Relaxed structures from a DFT study of these cases:
- tetrakis(dimethylamido)molybdenum adsorbed on β-Si3N4(0001) with 6.0 OH and 6.0 NH per nm²
- the reaction O-H* + Mo(NMe2)4 → O-Mo(NMe2)3* + HNMe2 (Mo(NMe2)4 = tetrakis(dimethylamido)molybdenum) on β-Si3N4(0001) with 6.0 OH and 6.0 NH per nm²
- the reaction N-H* + Mo(NMe2)4 → N-Mo(NMe2)3* + HNMe2 (Mo(NMe2)4 = tetrakis(dimethylamido)molybdenum) on β-Si3N4(0001) with 6.0 OH and 6.0 NH per nm²

They can include metastable forms and reference structures, such as a clean host or a free molecule. Learned potentials proposed many of the starting structures, and made any amorphous part.

A slab (C8H60MoN64O9Si45), relaxed in r2SCAN+rVV10 with the first 60 atoms held:
187
Lattice="13.1581 0 0 -6.5791 11.3953 0 0 0 30" pbc="T T F"
H 10.907 0.976 6
H 6.859 1.361 6
H 1.971 1.461 6
H 4.328 4.775 6
H 0.28 5.159 6
H 8.55 5.26 6
H -2.251 8.573 6
H 6.859 8.958 6
H 1.971 9.058 6
H 4.546 1.866 6.36
H -0.657 2.727 6.36
H 9.268 3.005 6.359
H -2.033 5.664 6.36
H 5.922 6.525 6.36
H 2.69 6.803 6.359
H 4.546 9.463 6.36
H -0.657 10.323 6.36
H -3.89 10.602 6.359
N 8.772 0 7.197
Si 10.487 0.212 7.197
Si 7.731 1.378 7.197
Si 1.52 2.207 7.197
N -0.203 2.392 7.197
N 4.609 2.426 7.197
N 8.752 2.779 7.197
N 2.193 3.798 7.197
Si 3.908 4.011 7.197
Si 1.152 5.177 7.197
Si 8.099 6.006 7.197
N -1.97 6.225 7.197
N 6.376 6.19 7.197
N 2.173 6.577 7.197
N -4.386 7.597 7.197
Si -2.672 7.809 7.197
Si 7.731 8.975 7.197
Si 1.52 9.804 7.197
N -0.203 9.989 7.197
N 4.609 10.023 7.197
N -4.406 10.375 7.197
N 4.386 0 8.649
N 10.985 1.02 8.649
N 1.97 1.372 8.649
N 6.782 1.406 8.649
Si 5.059 1.591 8.649
Si -1.152 2.42 8.649
Si 9.251 3.586 8.649
N -2.193 3.798 8.649
N 4.406 4.818 8.649
N 0.203 5.205 8.649
N 8.549 5.171 8.649
Si -1.52 5.39 8.649
Si 5.427 6.218 8.649
Si 2.672 7.384 8.649
N 4.386 7.597 8.649
N -2.173 8.617 8.649
N 1.97 8.969 8.649
N 6.782 9.003 8.649
Si 5.059 9.188 8.649
Si -1.152 10.017 8.649
Si -3.908 11.183 8.649
Si 10.488 0.203 10.107
Si 7.738 1.389 10.094
Si 1.51 2.21 10.098
N -0.218 2.392 10.101
N 4.616 2.41 10.099
N 8.76 2.79 10.096
N 2.194 3.802 10.118
Si 3.914 3.998 10.099
Si 1.16 5.189 10.1
Si 8.084 6.007 10.098
N -1.966 6.204 10.102
N 6.359 6.199 10.099
N 2.189 6.588 10.098
N -4.386 7.597 10.123
Si -2.664 7.791 10.098
Si 7.74 8.989 10.097
Si 1.504 9.805 10.096
N -0.222 9.99 10.1
N 4.614 10.01 10.102
N -4.392 10.388 10.1
N 2.189 11.394 10.119
N 1.988 1.393 11.54
N 6.795 1.424 11.543
N 4.423 4.794 11.549
N 8.519 5.171 11.549
N 1.944 8.968 11.546
N 6.799 9.028 11.547
N 10.97 1.001 11.564
Si 5.074 1.584 11.56
Si -1.161 2.395 11.568
Si 9.245 3.6 11.557
N 0.22 5.224 11.552
Si -1.5 5.372 11.565
Si 5.416 6.208 11.562
Si 2.67 7.398 11.56
N -2.163 8.585 11.552
Si 5.077 9.195 11.569
Si -1.165 9.996 11.562
Si -3.911 11.205 11.561
N 10.961 3.79 11.652
N 4.39 7.604 11.665
N -2.19 11.389 11.665
N -0.14 2.378 12.925
Si 7.728 1.351 13.003
Si 1.539 2.219 13.011
N 4.573 2.442 12.973
N 8.751 2.731 12.967
Si 3.896 4.022 13.017
Si 1.146 5.148 13.025
Si 8.116 6.011 13.016
N -2.014 6.232 12.97
N 6.413 6.221 12.97
N 2.189 6.521 12.959
Si -2.686 7.809 13.017
Si 7.734 8.952 13.008
Si 1.535 9.806 13.009
N -0.17 10.007 12.971
N 4.568 10.05 12.987
N -4.401 10.33 12.968
Si 10.476 0.243 13.05
N 2.202 3.799 13.151
N -4.385 7.592 13.15
N 2.186 11.386 13.15
H 4.082 1.823 13.619
H 9.545 2.617 13.6
H -2.469 5.607 13.635
H 2.962 6.425 13.618
H 6.115 6.946 13.623
H 4.081 9.42 13.625
H -3.632 10.243 13.631
H -0.471 10.731 13.623
H -0.651 2.407 13.8
H 1.848 0.446 14.246
H 5.992 1.943 14.188
H 8.468 4.214 14.203
H 5.28 5.21 14.219
H -0.553 5.803 14.216
H 1.881 8.008 14.199
H -1.308 8.996 14.226
H 6.002 9.539 14.19
O 10.945 1.159 14.301
O 6.732 1.319 14.302
O 2.06 1.391 14.322
O 4.369 4.887 14.32
O 0.196 5.198 14.342
O 8.63 5.168 14.318
O -2.222 8.676 14.322
O 6.733 8.904 14.298
O 2.052 8.961 14.31
H 10.594 1.083 15.29
H 12.867 0.025 15.913
H 8.396 2.195 15.861
H 2.01 11.162 15.9
H -0.928 3.06 15.964
H 9.682 3.194 16.588
H 0.685 3.459 16.592
H 6.928 9.901 16.556
N 10.001 1.115 16.732
C 9.101 2.276 16.696
C -6.295 10.979 16.736
H -5.277 11.392 16.698
C -0.393 3.54 16.788
H -0.647 4.607 16.767
H 3.323 10.406 16.814
C 2.646 11.263 16.785
H 8.499 2.351 17.611
H 1.996 11.228 17.67
N 6.214 11.261 18.006
Mo 11.453 1.25 18.123
N -0.782 2.939 18.052
H 1.022 3.447 19.047
H 7.095 9.686 19.095
C -6.157 10.78 19.128
H -5.139 11.195 19.12
C -0.067 3.528 19.172
H -0.306 4.596 19.267
N 10.515 1.151 19.796
H 10.142 3.212 19.918
H 4.035 10.456 19.919
H -0.347 3.032 20.103
H 6.523 11.053 20.07
H 8.812 2.195 20.517
C 9.905 2.295 20.459
H 2.524 11.151 20.546
C 3.61 11.298 20.468
H 10.277 2.394 21.488
H 4.016 11.284 21.489

A slab (C8H60MoN64O9Si45), relaxed in r2SCAN+rVV10 with the first 60 atoms held:
187
Lattice="13.1581 0 0 -6.5791 11.3953 0 0 0 30" pbc="T T F"
H 10.907 0.976 6
H 6.859 1.361 6
H 1.971 1.461 6
H 4.328 4.775 6
H 0.28 5.159 6
H 8.55 5.26 6
H -2.251 8.573 6
H 6.859 8.958 6
H 1.971 9.058 6
H 4.546 1.866 6.36
H -0.657 2.727 6.36
H 9.268 3.005 6.359
H -2.033 5.664 6.36
H 5.922 6.525 6.36
H 2.69 6.803 6.359
H 4.546 9.463 6.36
H -0.657 10.323 6.36
H -3.89 10.602 6.359
N 8.772 0 7.197
Si 10.487 0.212 7.197
Si 7.731 1.378 7.197
Si 1.52 2.207 7.197
N -0.203 2.392 7.197
N 4.609 2.426 7.197
N 8.752 2.779 7.197
N 2.193 3.798 7.197
Si 3.908 4.011 7.197
Si 1.152 5.177 7.197
Si 8.099 6.006 7.197
N -1.97 6.225 7.197
N 6.376 6.19 7.197
N 2.173 6.577 7.197
N -4.386 7.597 7.197
Si -2.672 7.809 7.197
Si 7.731 8.975 7.197
Si 1.52 9.804 7.197
N -0.203 9.989 7.197
N 4.609 10.023 7.197
N -4.406 10.375 7.197
N 4.386 0 8.649
N 10.985 1.02 8.649
N 1.97 1.372 8.649
N 6.782 1.406 8.649
Si 5.059 1.591 8.649
Si -1.152 2.42 8.649
Si 9.251 3.586 8.649
N -2.193 3.798 8.649
N 4.406 4.818 8.649
N 0.203 5.205 8.649
N 8.549 5.171 8.649
Si -1.52 5.39 8.649
Si 5.427 6.218 8.649
Si 2.672 7.384 8.649
N 4.386 7.597 8.649
N -2.173 8.617 8.649
N 1.97 8.969 8.649
N 6.782 9.003 8.649
Si 5.059 9.188 8.649
Si -1.152 10.017 8.649
Si -3.908 11.183 8.649
N 8.765 -0.001 10.115
Si 10.487 0.205 10.106
Si 7.738 1.391 10.098
Si 1.51 2.21 10.099
N -0.215 2.4 10.099
N 4.618 2.411 10.1
N 8.757 2.793 10.097
N 2.195 3.802 10.12
Si 3.914 3.997 10.098
Si 1.158 5.187 10.103
Si 8.083 6.005 10.099
N -1.963 6.207 10.102
N 6.358 6.197 10.099
N 2.185 6.588 10.097
N -4.387 7.596 10.128
Si -2.664 7.792 10.099
Si 7.74 8.989 10.097
Si 1.505 9.806 10.096
N -0.222 9.988 10.101
N 4.609 10.008 10.097
N -4.39 10.388 10.1
N 10.971 1 11.549
N 1.992 1.396 11.543
N 1.941 8.969 11.547
N 6.798 9.035 11.549
N 6.801 1.434 11.554
Si 5.081 1.587 11.561
Si -1.164 2.393 11.566
Si 9.248 3.599 11.561
N 10.96 3.795 11.638
N 4.42 4.791 11.552
N 0.22 5.223 11.56
N 8.512 5.17 11.555
Si -1.501 5.371 11.564
Si 5.409 6.209 11.558
Si 2.666 7.4 11.556
N -2.164 8.585 11.555
Si 5.072 9.195 11.561
Si -1.163 9.995 11.563
Si -3.905 11.212 11.556
N 4.386 7.603 11.656
N -2.184 11.391 11.663
N -0.163 2.376 12.939
Si 7.746 1.356 13.015
Si 1.512 2.215 13.016
N 4.569 2.438 12.977
N 8.778 2.733 12.983
Si 3.886 4.017 13.016
Si 1.146 5.152 13.033
Si 8.104 6.016 13.016
N -2.02 6.23 12.971
N 6.401 6.234 12.969
N 2.195 6.521 12.958
Si -2.691 7.808 13.019
Si 7.734 8.967 13.01
Si 1.539 9.819 13.007
N -0.171 10.009 12.975
N 4.565 10.039 12.982
N -4.385 10.334 12.966
Si 10.501 0.265 13.072
N 2.194 11.389 13.143
N 2.191 3.793 13.16
N 8.765 7.599 13.168
H 4.068 1.816 13.611
H 9.594 2.56 13.583
H -2.476 5.601 13.631
H 2.971 6.424 13.611
H 6.101 6.965 13.613
H 4.035 9.411 13.588
H -3.603 10.228 13.612
H -0.467 10.746 13.615
H -0.73 2.085 13.748
H 8.482 4.196 14.135
H 5.945 9.558 14.052
H 1.859 0.415 14.185
H 5.987 1.95 14.159
H 5.277 5.214 14.194
H -0.537 5.836 14.23
H 1.879 8.009 14.182
H -1.304 9.005 14.2
O 10.98 1.134 14.304
O 6.738 1.343 14.309
O 2.017 1.366 14.325
O 4.37 4.883 14.317
O 8.592 5.154 14.313
O -2.213 8.675 14.321
O 2.046 8.961 14.311
O 6.716 8.988 14.291
O 0.218 5.241 14.369
H -1.549 3.84 15.136
H 11.529 0.362 15.542
H 9.965 3.352 15.605
C 10.887 3.806 15.958
H 3.507 10.07 16.075
H 5.104 9.29 16.167
H -2.488 4.834 16.276
H 7.038 10.579 16.263
H 7.213 2.725 16.476
N 5.096 11.373 16.533
H 7.3 0.136 16.562
C 4.456 10.051 16.612
H 0.396 0.91 16.674
H 0.261 3.596 16.793
C 6.529 11.331 16.873
N 11.406 3.028 17.073
N 8.667 1.508 17.378
C 7.851 2.711 17.367
H 8.481 3.601 17.351
C 7.868 0.299 17.485
Mo 10.566 1.429 17.629
C -0.494 3.558 17.586
H 1.931 10.82 17.636
H 4.282 9.767 17.654
H 6.655 11.083 17.929
H -0.634 4.582 17.953
H 7.163 0.353 18.325
H 7.2 2.759 18.25
H -0.132 2.937 18.406
N 10.891 1.336 19.538
H 4.337 10.637 19.67
H 10.783 3.418 19.806
C 10.851 0.115 20.322
C 10.757 2.504 20.4
H 9.93 0.035 20.918
H 11.697 0.07 21.022
H 9.815 2.486 20.966
H 11.577 2.545 21.13

A slab (C8H60MoN64O9Si45), relaxed in r2SCAN+rVV10 with the first 60 atoms held:
187
Lattice="13.1581 0 0 -6.5791 11.3953 0 0 0 30" pbc="T T F"
H 10.907 0.976 6
H 6.859 1.361 6
H 1.971 1.461 6
H 4.328 4.775 6
H 0.28 5.159 6
H 8.55 5.26 6
H -2.251 8.573 6
H 6.859 8.958 6
H 1.971 9.058 6
H 4.546 1.866 6.36
H -0.657 2.727 6.36
H 9.268 3.005 6.359
H -2.033 5.664 6.36
H 5.922 6.525 6.36
H 2.69 6.803 6.359
H 4.546 9.463 6.36
H -0.657 10.323 6.36
H -3.89 10.602 6.359
N 8.772 0 7.197
Si 10.487 0.212 7.197
Si 7.731 1.378 7.197
Si 1.52 2.207 7.197
N -0.203 2.392 7.197
N 4.609 2.426 7.197
N 8.752 2.779 7.197
N 2.193 3.798 7.197
Si 3.908 4.011 7.197
Si 1.152 5.177 7.197
Si 8.099 6.006 7.197
N -1.97 6.225 7.197
N 6.376 6.19 7.197
N 2.173 6.577 7.197
N -4.386 7.597 7.197
Si -2.672 7.809 7.197
Si 7.731 8.975 7.197
Si 1.52 9.804 7.197
N -0.203 9.989 7.197
N 4.609 10.023 7.197
N -4.406 10.375 7.197
N 4.386 0 8.649
N 10.985 1.02 8.649
N 1.97 1.372 8.649
N 6.782 1.406 8.649
Si 5.059 1.591 8.649
Si -1.152 2.42 8.649
Si 9.251 3.586 8.649
N -2.193 3.798 8.649
N 4.406 4.818 8.649
N 0.203 5.205 8.649
N 8.549 5.171 8.649
Si -1.52 5.39 8.649
Si 5.427 6.218 8.649
Si 2.672 7.384 8.649
N 4.386 7.597 8.649
N -2.173 8.617 8.649
N 1.97 8.969 8.649
N 6.782 9.003 8.649
Si 5.059 9.188 8.649
Si -1.152 10.017 8.649
Si -3.908 11.183 8.649
Si 10.488 0.203 10.107
Si 7.738 1.389 10.094
Si 1.511 2.21 10.098
N -0.218 2.391 10.102
N 4.616 2.41 10.098
N 8.76 2.79 10.096
N 2.194 3.802 10.118
Si 3.914 3.998 10.099
Si 1.16 5.189 10.1
Si 8.084 6.008 10.098
N -1.966 6.203 10.102
N 6.359 6.198 10.099
N 2.189 6.588 10.098
N -4.386 7.597 10.122
Si -2.664 7.791 10.098
Si 7.74 8.989 10.096
Si 1.504 9.805 10.097
N -0.222 9.99 10.1
N 4.613 10.01 10.102
N -4.393 10.389 10.1
N 2.189 11.394 10.119
N 1.989 1.394 11.541
N 6.794 1.424 11.542
N 4.422 4.794 11.549
N 8.519 5.171 11.549
N 1.944 8.968 11.546
N 6.798 9.028 11.546
N 10.969 1.001 11.564
Si 5.073 1.584 11.559
Si -1.161 2.394 11.568
Si 9.245 3.601 11.557
N 0.22 5.223 11.552
Si -1.5 5.372 11.565
Si 5.416 6.208 11.562
Si 2.669 7.398 11.56
N -2.163 8.585 11.552
Si 5.077 9.195 11.569
Si -1.165 9.995 11.562
Si -3.912 11.205 11.561
N 10.961 3.79 11.652
N 4.389 7.604 11.666
N -2.19 11.389 11.665
N -0.141 2.371 12.925
Si 7.727 1.351 13.002
Si 1.538 2.217 13.013
N 4.573 2.441 12.972
N 8.75 2.731 12.966
Si 3.895 4.022 13.017
Si 1.146 5.147 13.025
Si 8.116 6.011 13.015
N -2.015 6.232 12.969
N 6.413 6.22 12.97
N 2.19 6.52 12.959
Si -2.687 7.81 13.017
Si 7.735 8.953 13.007
Si 1.535 9.806 13.01
N -0.17 10.006 12.971
N 4.569 10.051 12.987
N -4.405 10.332 12.967
Si 10.474 0.244 13.051
N -4.385 7.593 13.149
N 2.201 3.797 13.152
N 2.185 11.387 13.15
H 4.082 1.822 13.619
H 9.542 2.621 13.6
H -2.469 5.608 13.635
H 2.961 6.425 13.618
H 6.115 6.945 13.623
H 4.085 9.421 13.627
H -3.636 10.248 13.632
H -0.471 10.729 13.624
H -0.652 2.4 13.801
H 5.99 1.944 14.185
H 8.465 4.217 14.207
H 5.28 5.209 14.219
H -0.554 5.805 14.214
H 1.88 8.011 14.206
H -1.309 8.994 14.227
H 6.003 9.539 14.189
H 1.837 0.447 14.258
O 10.94 1.156 14.306
O 6.73 1.32 14.3
O 2.055 1.39 14.328
O 4.368 4.886 14.32
O 0.195 5.199 14.341
O 8.631 5.17 14.318
O -2.222 8.676 14.322
O 6.734 8.904 14.296
O 2.053 8.963 14.312
H 10.559 1.097 15.284
H 8.371 2.288 15.828
H -0.904 3.019 15.936
H 1.898 11.252 15.907
H 6.125 11.28 15.944
H 9.698 3.254 16.528
H 0.732 3.319 16.562
H 6.63 9.729 16.636
N 9.934 1.168 16.722
C 9.081 2.362 16.659
H -0.524 4.55 16.727
H -5.441 11.125 16.718
C -0.339 3.47 16.756
H 3.176 10.466 16.845
C 6.663 10.814 16.778
C 2.531 11.347 16.794
H 8.484 2.484 17.573
H 1.876 11.355 17.675
N -0.768 2.905 18.024
N 6.055 11.196 18.041
Mo 11.381 1.267 18.119
H 1.046 3.353 19.031
C -0.04 3.481 19.142
H -5.304 10.983 19.148
H -0.235 4.56 19.218
H 6.777 9.579 19.184
C 6.798 10.678 19.175
N 10.428 1.259 19.787
H 10.158 3.338 19.85
H 3.84 10.565 19.967
H -0.351 3.013 20.077
H 6.358 11.033 20.108
C 9.875 2.45 20.416
C 10.04 0.048 20.493
H 8.779 2.406 20.474
H 2.369 11.355 20.574
H 10.251 2.56 21.443
H 10.444 0.04 21.515

A slab (C8H60MoN64O9Si45), relaxed in r2SCAN+rVV10 with the first 60 atoms held:
187
Lattice="13.1581 0 0 -6.5791 11.3953 0 0 0 30" pbc="T T F"
H 10.907 0.976 6
H 6.859 1.361 6
H 1.971 1.461 6
H 4.328 4.775 6
H 0.28 5.159 6
H 8.55 5.26 6
H -2.251 8.573 6
H 6.859 8.958 6
H 1.971 9.058 6
H 4.546 1.866 6.36
H -0.657 2.727 6.36
H 9.268 3.005 6.359
H -2.033 5.664 6.36
H 5.922 6.525 6.36
H 2.69 6.803 6.359
H 4.546 9.463 6.36
H -0.657 10.323 6.36
H -3.89 10.602 6.359
N 8.772 0 7.197
Si 10.487 0.212 7.197
Si 7.731 1.378 7.197
Si 1.52 2.207 7.197
N -0.203 2.392 7.197
N 4.609 2.426 7.197
N 8.752 2.779 7.197
N 2.193 3.798 7.197
Si 3.908 4.011 7.197
Si 1.152 5.177 7.197
Si 8.099 6.006 7.197
N -1.97 6.225 7.197
N 6.376 6.19 7.197
N 2.173 6.577 7.197
N -4.386 7.597 7.197
Si -2.672 7.809 7.197
Si 7.731 8.975 7.197
Si 1.52 9.804 7.197
N -0.203 9.989 7.197
N 4.609 10.023 7.197
N -4.406 10.375 7.197
N 4.386 0 8.649
N 10.985 1.02 8.649
N 1.97 1.372 8.649
N 6.782 1.406 8.649
Si 5.059 1.591 8.649
Si -1.152 2.42 8.649
Si 9.251 3.586 8.649
N -2.193 3.798 8.649
N 4.406 4.818 8.649
N 0.203 5.205 8.649
N 8.549 5.171 8.649
Si -1.52 5.39 8.649
Si 5.427 6.218 8.649
Si 2.672 7.384 8.649
N 4.386 7.597 8.649
N -2.173 8.617 8.649
N 1.97 8.969 8.649
N 6.782 9.003 8.649
Si 5.059 9.188 8.649
Si -1.152 10.017 8.649
Si -3.908 11.183 8.649
N 8.772 0.005 10.121
Si 10.492 0.2 10.096
Si 7.739 1.393 10.097
Si 1.506 2.208 10.098
N -0.221 2.393 10.099
N 4.613 2.409 10.099
N 8.763 2.794 10.101
N 2.195 3.796 10.118
Si 3.914 3.999 10.102
Si 1.159 5.183 10.097
Si 8.08 6.008 10.099
N -1.966 6.206 10.1
N 6.355 6.196 10.102
N 2.179 6.59 10.1
N -4.386 7.597 10.123
Si -2.664 7.795 10.098
Si 7.74 8.987 10.098
Si 1.51 9.808 10.104
N -0.218 9.993 10.101
N 4.615 10.01 10.096
N -4.389 10.386 10.099
N 10.995 0.997 11.546
N 1.941 1.37 11.549
N 6.797 1.434 11.548
N 0.211 5.177 11.538
N 6.8 9.029 11.549
Si 5.074 1.591 11.563
Si -1.165 2.408 11.56
Si 9.239 3.608 11.564
N 4.413 4.794 11.555
N 8.516 5.176 11.553
Si -1.499 5.378 11.558
Si 5.403 6.208 11.566
Si 2.654 7.405 11.567
N -2.159 8.59 11.55
N 1.96 8.993 11.56
Si 5.076 9.182 11.555
Si -1.157 10 11.566
Si -3.909 11.199 11.561
N 10.958 3.795 11.663
N 4.381 7.603 11.651
N -2.188 11.394 11.665
N 2.129 6.526 12.92
Si 10.472 0.222 13.008
Si 7.727 1.366 13.011
Si 1.535 2.212 13.016
N -0.172 2.414 12.972
N 4.555 2.448 12.965
N 8.755 2.741 12.976
Si 3.881 4.038 13.032
Si 1.148 5.155 13.01
Si 8.108 6.018 13.019
N -2.013 6.237 12.963
N 6.406 6.225 12.97
Si -2.688 7.812 13.012
Si 7.732 8.957 13.015
Si 1.548 9.807 13.038
N -0.161 10.019 12.981
N 4.567 10.039 12.963
N -4.391 10.326 12.968
N 2.185 3.79 13.15
N 8.772 0.013 13.159
N -4.387 7.597 13.154
H 4.079 1.826 13.619
H 9.535 2.638 13.625
H -0.465 3.147 13.62
H -2.468 5.614 13.629
H 6.089 6.926 13.639
H 4.076 9.409 13.597
H -3.615 10.226 13.622
H -0.467 10.756 13.617
H 2.422 6.943 13.797
H 1.874 0.418 14.216
H 11.875 1.413 14.176
H 5.982 1.956 14.182
H 8.446 4.23 14.227
H -1.299 9 14.198
H 6.003 9.563 14.196
O 10.967 1.081 14.307
O 6.724 1.334 14.303
O 2.05 1.369 14.318
O 0.174 5.125 14.324
H 5.28 5.173 14.262
O 8.624 5.181 14.324
H -0.535 5.783 14.251
O -2.212 8.68 14.311
O 2.098 8.926 14.276
O 6.745 8.944 14.317
O 4.373 4.845 14.356
H 2.213 9.207 15.257
H 4.489 8.606 15.769
H 8.966 0.849 15.943
H 0.015 10.182 15.963
H 2.639 7.088 16.144
H 4.404 10.283 16.363
C 4.157 9.245 16.599
H -1.47 9.486 16.629
H -1.237 11.247 16.632
H 9.88 2.131 16.739
H 8.105 2.232 16.653
C 8.952 1.544 16.784
N 2.714 9.106 16.805
C -0.728 10.281 16.763
C 2.369 7.693 17.018
H 1.294 7.592 17.179
H 4.734 8.935 17.481
H 2.898 7.272 17.883
N 8.864 0.81 18.032
N -0.073 10.172 18.057
Mo 1.849 10.328 18.145
H 7.878 2.377 19.072
H -1.494 11.377 19.069
C 8.741 1.705 19.173
H -1.787 9.633 19.161
C -0.999 10.398 19.151
H 9.636 2.335 19.27
N 2.546 9.726 19.831
H 4.228 10.978 19.756
H 8.626 1.133 20.096
H 1.062 8.282 20.15
H -0.471 10.356 20.105
C 3.811 10.19 20.384
H 4.544 9.376 20.457
C 1.977 8.645 20.619
H 2.677 7.804 20.718
H 3.669 10.593 21.396
H 1.733 8.987 21.634

A slab (C8H60MoN64O9Si45), relaxed in r2SCAN+rVV10 with the first 60 atoms held:
187
Lattice="13.1581 0 0 -6.5791 11.3953 0 0 0 30" pbc="T T F"
H 10.907 0.976 6
H 6.859 1.361 6
H 1.971 1.461 6
H 4.328 4.775 6
H 0.28 5.159 6
H 8.55 5.26 6
H -2.251 8.573 6
H 6.859 8.958 6
H 1.971 9.058 6
H 4.546 1.866 6.36
H -0.657 2.727 6.36
H 9.268 3.005 6.359
H -2.033 5.664 6.36
H 5.922 6.525 6.36
H 2.69 6.803 6.359
H 4.546 9.463 6.36
H -0.657 10.323 6.36
H -3.89 10.602 6.359
N 8.772 0 7.197
Si 10.487 0.212 7.197
Si 7.731 1.378 7.197
Si 1.52 2.207 7.197
N -0.203 2.392 7.197
N 4.609 2.426 7.197
N 8.752 2.779 7.197
N 2.193 3.798 7.197
Si 3.908 4.011 7.197
Si 1.152 5.177 7.197
Si 8.099 6.006 7.197
N -1.97 6.225 7.197
N 6.376 6.19 7.197
N 2.173 6.577 7.197
N -4.386 7.597 7.197
Si -2.672 7.809 7.197
Si 7.731 8.975 7.197
Si 1.52 9.804 7.197
N -0.203 9.989 7.197
N 4.609 10.023 7.197
N -4.406 10.375 7.197
N 4.386 0 8.649
N 10.985 1.02 8.649
N 1.97 1.372 8.649
N 6.782 1.406 8.649
Si 5.059 1.591 8.649
Si -1.152 2.42 8.649
Si 9.251 3.586 8.649
N -2.193 3.798 8.649
N 4.406 4.818 8.649
N 0.203 5.205 8.649
N 8.549 5.171 8.649
Si -1.52 5.39 8.649
Si 5.427 6.218 8.649
Si 2.672 7.384 8.649
N 4.386 7.597 8.649
N -2.173 8.617 8.649
N 1.97 8.969 8.649
N 6.782 9.003 8.649
Si 5.059 9.188 8.649
Si -1.152 10.017 8.649
Si -3.908 11.183 8.649
N 8.772 0.001 10.128
Si 10.494 0.197 10.098
Si 7.738 1.393 10.099
Si 1.513 2.211 10.106
N -0.217 2.399 10.097
N 4.62 2.415 10.097
N 8.767 2.79 10.099
N 2.195 3.805 10.116
Si 3.914 3.998 10.098
Si 1.161 5.189 10.096
Si 8.083 6.007 10.098
N -1.967 6.209 10.097
N 6.357 6.19 10.1
N 2.182 6.593 10.1
N -4.385 7.593 10.122
Si -2.666 7.799 10.103
Si 7.738 8.983 10.099
Si 1.501 9.806 10.099
N -0.223 9.992 10.102
N 4.612 10.003 10.1
N -4.392 10.381 10.099
N 11.004 0.99 11.55
N 1.959 1.393 11.549
N 0.217 5.232 11.548
N 6.792 8.974 11.544
N 4.386 0.007 11.637
N 6.801 1.44 11.555
Si 5.072 1.587 11.561
Si -1.152 2.404 11.561
Si 9.251 3.606 11.558
N 4.42 4.788 11.554
N 8.515 5.171 11.553
Si -1.505 5.385 11.556
Si 5.412 6.203 11.56
Si 2.659 7.405 11.562
N -2.166 8.592 11.561
N 1.936 8.976 11.556
Si 5.082 9.171 11.555
Si -1.177 10.009 11.564
Si -3.924 11.207 11.566
N -2.188 3.795 11.655
N 4.378 7.591 11.66
N -4.435 10.348 12.939
Si 10.476 0.212 13.011
Si 7.738 1.369 13.017
N -0.168 2.422 12.983
N 4.557 2.427 12.983
N 8.781 2.732 12.968
Si 3.88 4.009 13.015
Si 1.156 5.155 13.007
Si 8.112 6.022 13.017
N -2.035 6.23 12.956
N 6.403 6.224 12.977
N 2.178 6.538 12.975
Si -2.692 7.825 13.034
Si 7.742 8.981 13.016
Si 1.527 9.82 13.02
N -0.175 10.03 12.972
N 4.56 10.024 12.966
Si 1.557 2.169 13.071
N 2.186 3.801 13.143
N 8.776 0.004 13.17
N 8.766 7.601 13.161
H 3.998 1.806 13.581
H 9.565 2.627 13.612
H -0.447 3.196 13.587
H -2.508 5.606 13.609
H 2.967 6.423 13.612
H 6.116 6.973 13.608
H 4.075 9.398 13.609
H -0.493 10.74 13.632
H -4.409 10.988 13.747
H 11.885 1.466 14.052
H 5.972 1.955 14.133
H 8.454 4.216 14.192
H 5.272 5.243 14.153
H -0.586 5.764 14.178
H 1.876 8.018 14.192
H -1.255 8.94 14.228
H 6.005 9.579 14.179
O 11.006 1.083 14.292
O 2.073 1.319 14.302
O 6.746 1.38 14.313
O 4.373 4.891 14.308
O 0.158 5.146 14.31
O 8.618 5.168 14.317
O 2.037 8.971 14.321
O 6.753 8.971 14.324
O -2.147 8.579 14.369
H -2.504 10.798 15.121
H 1.131 1.232 15.541
H 4.506 1.06 15.596
C 4.421 0.034 15.945
H 0.423 3.337 16.084
H -1.063 2.362 16.153
H 12.213 0.037 16.285
H -1.164 11.082 16.257
H 5.313 3.805 16.446
N 0.73 1.305 16.533
C -0.083 2.527 16.61
H 3.018 5.006 16.614
H -6.002 10.608 16.68
H -3.642 9.364 16.773
C -0.031 0.094 16.884
N -3.088 11.379 17.064
H 5.472 2.253 17.288
C 5.011 3.24 17.335
N 3.563 3.125 17.384
C 2.909 4.415 17.531
Mo 2.544 1.52 17.627
C -3.277 10.024 17.568
H -0.248 2.814 17.653
H 1.837 4.285 17.714
H 12.862 0.115 17.944
H -2.323 9.611 17.921
H 5.397 3.766 18.218
H 3.329 4.988 18.369
H -3.987 10.025 18.395
N 2.322 1.271 19.536
H 0.525 2.342 19.692
H 4.158 0.277 19.777
C 1.313 1.943 20.334
C 3.398 0.772 20.383
H 3.88 1.582 20.948
H 1.733 2.771 20.923
H 0.842 1.245 21.041
H 3.014 0.047 21.113
